Relaxed structures: F-43m SiC(110) on F-43m ZrCoBi(110)

2 cells of SiC(110) on 1 of ZrCoBi(110), with [001] along [1-10]; the film is strained by +0.2% and +0.2% in the plane and +0.0% along its normal. The learned potential PET-MAD placed the film on the substrate, for up to three pairs of terminations. DFT then relaxed up to 6 Å on each side of the interface, with the rest of the substrate held and the rest of the film rigid, and the same atoms of each slab alone.

The interface (11 Bi, 24 C, 11 Co, 24 Si and 11 Zr atoms), relaxed in r2SCAN+rVV10:
81
Lattice="4.361 0 0 0 6.1675 0 0 0 56" pbc="T T F"
Bi 4.358 3.041 7.603
Co 2.177 4.608 8.04
Zr 4.358 6.137 7.976
Zr 2.18 3.105 9.932
Co 4.358 1.503 9.977
Bi 2.178 0.031 10.077
Bi 4.36 3.071 12.159
Co 2.179 4.622 12.206
Zr 0 6.151 12.209
Bi 2.18 0 14.354
Co 0 1.542 14.354
Zr 2.18 3.084 14.354
Zr 0 0 16.534
Bi 0 3.084 16.534
Co 2.18 4.626 16.534
Bi 2.18 0 18.715
Co 0 1.542 18.715
Zr 2.18 3.084 18.715
Zr 0 0 20.895
Bi 0 3.084 20.895
Co 2.18 4.626 20.895
Bi 2.18 0 23.076
Co 0 1.542 23.076
Zr 2.18 3.084 23.076
Bi 4.358 3.09 25.215
Zr 0.018 0.006 25.282
Co 2.186 4.632 25.28
Zr 2.167 3.082 27.329
Co 0.038 1.531 27.372
Bi 2.245 6.162 27.526
Bi 4.313 3.216 29.416
Co 2.211 4.688 29.807
Zr 0.279 0.259 29.874
C 1.409 1.458 31.556
Si 2.372 3.061 31.592
C 1.373 4.641 31.629
Si 2.455 6.114 31.673
Si 0.315 1.515 33.076
C 3.563 3.046 33.061
Si 0.277 4.588 33.079
C 3.615 6.14 33.134
C 1.387 1.52 34.631
Si 2.476 3.054 34.623
C 1.386 4.591 34.619
Si 2.467 6.142 34.64
Si 0.296 1.516 36.164
C 3.571 3.057 36.16
Si 0.299 4.596 36.162
C 3.57 6.138 36.167
C 1.388 1.514 37.701
Si 2.477 3.056 37.702
C 1.388 4.598 37.701
Si 2.477 6.14 37.702
Si 0.296 1.514 39.24
C 3.568 3.056 39.24
Si 0.296 4.598 39.24
C 3.568 6.139 39.24
C 1.388 1.514 40.779
Si 2.477 3.056 40.779
C 1.388 4.598 40.779
Si 2.477 6.14 40.779
Si 0.296 1.514 42.318
C 3.568 3.056 42.317
Si 0.296 4.598 42.318
C 3.568 6.139 42.317
C 1.392 1.513 43.851
Si 2.48 3.055 43.855
C 1.392 4.597 43.851
Si 2.48 6.139 43.855
Si 0.293 1.513 45.368
C 3.564 3.055 45.395
Si 0.293 4.596 45.368
C 3.564 6.138 45.395
C 1.415 1.513 46.939
C 1.415 4.596 46.939
Si 2.478 3.054 46.974
Si 2.478 6.138 46.974
Si 0.071 1.514 48.205
Si 0.071 4.598 48.205
C 3.611 3.054 48.44
C 3.611 6.138 48.44

The strained slab of F-43m SiC(110) alone (24 C and 24 Si atoms), relaxed in r2SCAN+rVV10:
48
Lattice="4.361 0 0 0 6.1675 0 0 0 30.24" pbc="T T F"
C 1.459 1.505 6.675
C 1.459 4.589 6.675
Si 2.306 3.047 6.9
Si 2.306 6.131 6.9
Si 0.334 1.506 8.143
Si 0.334 4.59 8.143
C 3.63 3.048 8.182
C 3.63 6.132 8.182
C 1.413 1.507 9.733
Si 2.503 3.049 9.748
C 1.412 4.59 9.733
Si 2.503 6.132 9.748
Si 0.334 1.507 11.27
C 3.605 3.048 11.274
Si 0.334 4.59 11.27
C 3.605 6.132 11.274
C 1.421 1.506 12.812
Si 2.51 3.049 12.812
C 1.421 4.59 12.812
Si 2.51 6.132 12.812
Si 0.33 1.507 14.351
C 3.602 3.048 14.351
Si 0.33 4.59 14.351
C 3.602 6.132 14.351
C 1.421 1.506 15.889
Si 2.51 3.049 15.889
C 1.421 4.59 15.889
Si 2.51 6.132 15.889
Si 0.33 1.507 17.428
C 3.602 3.048 17.428
Si 0.33 4.59 17.428
C 3.602 6.132 17.428
C 1.425 1.506 18.962
Si 2.513 3.048 18.965
C 1.425 4.589 18.962
Si 2.513 6.131 18.965
Si 0.327 1.505 20.478
C 3.598 3.047 20.505
Si 0.327 4.589 20.478
C 3.598 6.131 20.505
C 1.448 1.505 22.05
C 1.448 4.589 22.05
Si 2.511 3.047 22.084
Si 2.511 6.13 22.084
Si 0.105 1.507 23.315
Si 0.105 4.59 23.315
C 3.644 3.047 23.55
C 3.644 6.131 23.55
